Relaxed structures: Ir(111) on ZrO2(100) (polar orthorhombic hafnia structure)

The metal film is strained to fit the substrate, and the learned potential PET-MAD placed it. DFT then relaxed the substrate's upper half and the film's two nearest planes, with the rest of the film rigid.

The substrate's slab alone (64 O and 32 Zr atoms), relaxed in r2SCAN+rVV10:
96
Lattice="10.1227 0 0 0 10.1686 0 0 0 29.3711" pbc="T T F"
O 0.03 1.287 5.5
O 5.091 1.287 5.5
O 0.03 6.371 5.5
O 5.091 6.371 5.5
O 2.501 4.002 5.714
O 7.562 4.002 5.714
O 2.501 9.087 5.714
O 7.562 9.087 5.714
Zr 1.214 2.564 6.45
Zr 6.276 2.564 6.45
Zr 1.214 7.648 6.45
Zr 6.276 7.648 6.45
Zr 3.838 0.098 6.616
Zr 8.9 0.098 6.616
Zr 3.838 5.182 6.616
Zr 8.9 5.182 6.616
O 2.753 1.661 7.29
O 7.814 1.661 7.29
O 2.753 6.746 7.29
O 7.814 6.746 7.29
O 0.113 3.856 7.591
O 5.174 3.856 7.591
O 0.113 8.94 7.591
O 5.174 8.94 7.591
O 0.116 1.322 8.09
O 5.177 1.322 8.09
O 0.116 6.406 8.09
O 5.177 6.406 8.09
O 2.794 4.3 8.458
O 7.855 4.3 8.458
O 2.794 9.384 8.458
O 7.855 9.384 8.458
Zr 3.843 2.582 9.055
Zr 8.905 2.582 9.055
Zr 3.843 7.666 9.055
Zr 8.905 7.666 9.055
Zr 1.164 0.035 9.337
Zr 6.225 0.035 9.337
Zr 1.164 5.119 9.337
Zr 6.225 5.119 9.337
O 2.177 1.831 9.902
O 7.238 1.831 9.902
O 2.177 6.916 9.902
O 7.238 6.916 9.902
O 4.868 3.813 10.425
O 9.93 3.813 10.425
O 4.868 8.898 10.425
O 9.93 8.898 10.425
O 4.868 1.271 10.615
O 9.93 1.271 10.615
O 4.868 6.356 10.615
O 9.93 6.356 10.615
O 2.224 4.311 11.089
O 7.281 4.331 11.127
O 2.221 9.415 11.125
O 7.282 9.398 11.09
Zr 1.159 2.57 11.685
Zr 6.192 2.578 11.69
Zr 1.132 7.664 11.692
Zr 6.22 7.654 11.684
Zr 8.895 0.05 11.991
Zr 3.852 0.052 11.996
Zr 3.835 5.133 11.993
Zr 8.913 5.138 11.997
O 2.795 1.781 12.596
O 7.856 6.863 12.596
O 7.649 1.575 12.688
O 2.579 6.648 12.684
O 0.158 3.902 12.892
O 5.253 3.952 12.924
O 0.192 9.042 12.92
O 5.224 8.988 12.897
O 5.15 1.408 13.438
O 0.088 6.492 13.443
O 5.18 6.483 13.446
O 0.123 1.399 13.456
O 2.849 4.277 13.796
O 7.942 4.266 13.835
O 2.879 9.345 13.825
O 7.912 9.359 13.793
Zr 3.731 2.587 14.446
Zr 8.789 7.67 14.447
Zr 6.71 0.588 14.536
Zr 6.229 5.043 14.549
Zr 1.655 5.673 14.538
Zr 1.17 10.126 14.548
Zr 9.385 3.034 14.582
Zr 4.322 8.122 14.584
O 2.308 1.492 15.333
O 7.355 6.592 15.329
O 8.02 1.782 15.445
O 2.972 6.87 15.439
O 5.137 3.664 15.5
O 0.42 4.378 15.51
O 0.085 8.748 15.495
O 5.471 9.46 15.509

The substrate's slab alone (64 O and 32 Zr atoms), relaxed in r2SCAN+rVV10:
96
Lattice="10.1227 0 0 0 10.1686 0 0 0 29.3711" pbc="T T F"
O 0.03 1.287 5.5
O 5.091 1.287 5.5
O 0.03 6.371 5.5
O 5.091 6.371 5.5
O 2.501 4.002 5.714
O 7.562 4.002 5.714
O 2.501 9.087 5.714
O 7.562 9.087 5.714
Zr 1.214 2.564 6.45
Zr 6.276 2.564 6.45
Zr 1.214 7.648 6.45
Zr 6.276 7.648 6.45
Zr 3.838 0.098 6.616
Zr 8.9 0.098 6.616
Zr 3.838 5.182 6.616
Zr 8.9 5.182 6.616
O 2.753 1.661 7.29
O 7.814 1.661 7.29
O 2.753 6.746 7.29
O 7.814 6.746 7.29
O 0.113 3.856 7.591
O 5.174 3.856 7.591
O 0.113 8.94 7.591
O 5.174 8.94 7.591
O 0.116 1.322 8.09
O 5.177 1.322 8.09
O 0.116 6.406 8.09
O 5.177 6.406 8.09
O 2.794 4.3 8.458
O 7.855 4.3 8.458
O 2.794 9.384 8.458
O 7.855 9.384 8.458
Zr 3.843 2.582 9.055
Zr 8.905 2.582 9.055
Zr 3.843 7.666 9.055
Zr 8.905 7.666 9.055
Zr 1.164 0.035 9.337
Zr 6.225 0.035 9.337
Zr 1.164 5.119 9.337
Zr 6.225 5.119 9.337
O 2.177 1.831 9.902
O 7.238 1.831 9.902
O 2.177 6.916 9.902
O 7.238 6.916 9.902
O 4.868 3.813 10.425
O 9.93 3.813 10.425
O 4.868 8.898 10.425
O 9.93 8.898 10.425
O 4.868 1.271 10.615
O 9.93 1.271 10.615
O 4.868 6.356 10.615
O 9.93 6.356 10.615
O 2.193 4.337 11.105
O 7.254 4.337 11.105
O 2.193 9.421 11.105
O 7.254 9.421 11.105
Zr 1.165 2.571 11.699
Zr 6.226 2.571 11.699
Zr 1.165 7.655 11.699
Zr 6.226 7.655 11.699
Zr 3.84 0.028 11.976
Zr 8.902 0.028 11.976
Zr 3.84 5.112 11.976
Zr 8.902 5.112 11.976
O 2.784 1.733 12.58
O 7.846 1.733 12.58
O 2.784 6.817 12.58
O 7.846 6.817 12.58
O 0.116 3.861 12.944
O 5.177 3.861 12.944
O 0.116 8.946 12.944
O 5.177 8.946 12.944
O 0.109 1.308 13.447
O 5.17 1.308 13.447
O 0.109 6.393 13.447
O 5.17 6.393 13.447
O 2.746 4.185 13.733
O 7.807 4.185 13.733
O 2.746 9.27 13.733
O 7.807 9.27 13.733
Zr 3.837 2.631 14.419
Zr 8.898 2.631 14.419
Zr 3.837 7.715 14.419
Zr 8.898 7.715 14.419
Zr 1.214 0.013 14.579
Zr 6.275 0.013 14.579
Zr 1.214 5.098 14.579
Zr 6.275 5.098 14.579
O 2.502 1.447 15.32
O 7.564 1.447 15.32
O 2.502 6.532 15.32
O 7.564 6.532 15.32
O 0.027 3.823 15.531
O 5.089 3.823 15.531
O 0.027 8.908 15.531
O 5.089 8.908 15.531

The strained film alone (60 Ir atoms), relaxed in r2SCAN+rVV10:
60
Lattice="10.1227 0 0 0 10.1686 0 0 0 29.3711" pbc="T T F"
Ir 1.566 0.342 18.006
Ir 4.265 1.02 18.006
Ir 6.965 1.698 18.006
Ir 9.664 2.376 18.006
Ir 2.241 3.053 18.006
Ir 4.94 3.731 18.006
Ir 7.639 4.409 18.006
Ir 0.216 5.087 18.006
Ir 2.915 5.765 18.006
Ir 5.615 6.443 18.006
Ir 8.314 7.121 18.006
Ir 0.891 7.799 18.006
Ir 3.59 8.477 18.006
Ir 6.29 9.155 18.006
Ir 8.989 9.833 18.006
Ir 5.827 0.551 20.131
Ir 8.526 1.229 20.131
Ir 1.103 1.906 20.131
Ir 3.802 2.584 20.131
Ir 6.501 3.262 20.131
Ir 9.201 3.94 20.131
Ir 1.778 4.618 20.131
Ir 4.477 5.296 20.131
Ir 7.176 5.974 20.131
Ir 9.876 6.652 20.131
Ir 2.452 7.33 20.131
Ir 5.152 8.008 20.131
Ir 7.851 8.685 20.131
Ir 0.428 9.363 20.131
Ir 3.127 10.041 20.131
Ir 7.388 0.083 22.256
Ir 10.087 0.761 22.256
Ir 2.664 1.438 22.256
Ir 5.363 2.116 22.256
Ir 8.063 2.794 22.256
Ir 0.64 3.472 22.256
Ir 3.339 4.15 22.256
Ir 6.038 4.828 22.256
Ir 8.738 5.506 22.256
Ir 1.314 6.184 22.256
Ir 4.014 6.862 22.256
Ir 6.713 7.54 22.256
Ir 9.412 8.218 22.256
Ir 1.989 8.896 22.256
Ir 4.689 9.573 22.256
Ir 1.539 0.309 24.469
Ir 4.239 0.987 24.469
Ir 6.938 1.664 24.469
Ir 9.637 2.342 24.469
Ir 2.214 3.02 24.469
Ir 4.914 3.698 24.469
Ir 7.613 4.376 24.469
Ir 0.19 5.054 24.469
Ir 2.889 5.732 24.469
Ir 5.588 6.41 24.469
Ir 8.288 7.088 24.469
Ir 0.864 7.766 24.469
Ir 3.564 8.444 24.469
Ir 6.263 9.121 24.469
Ir 8.963 9.799 24.469
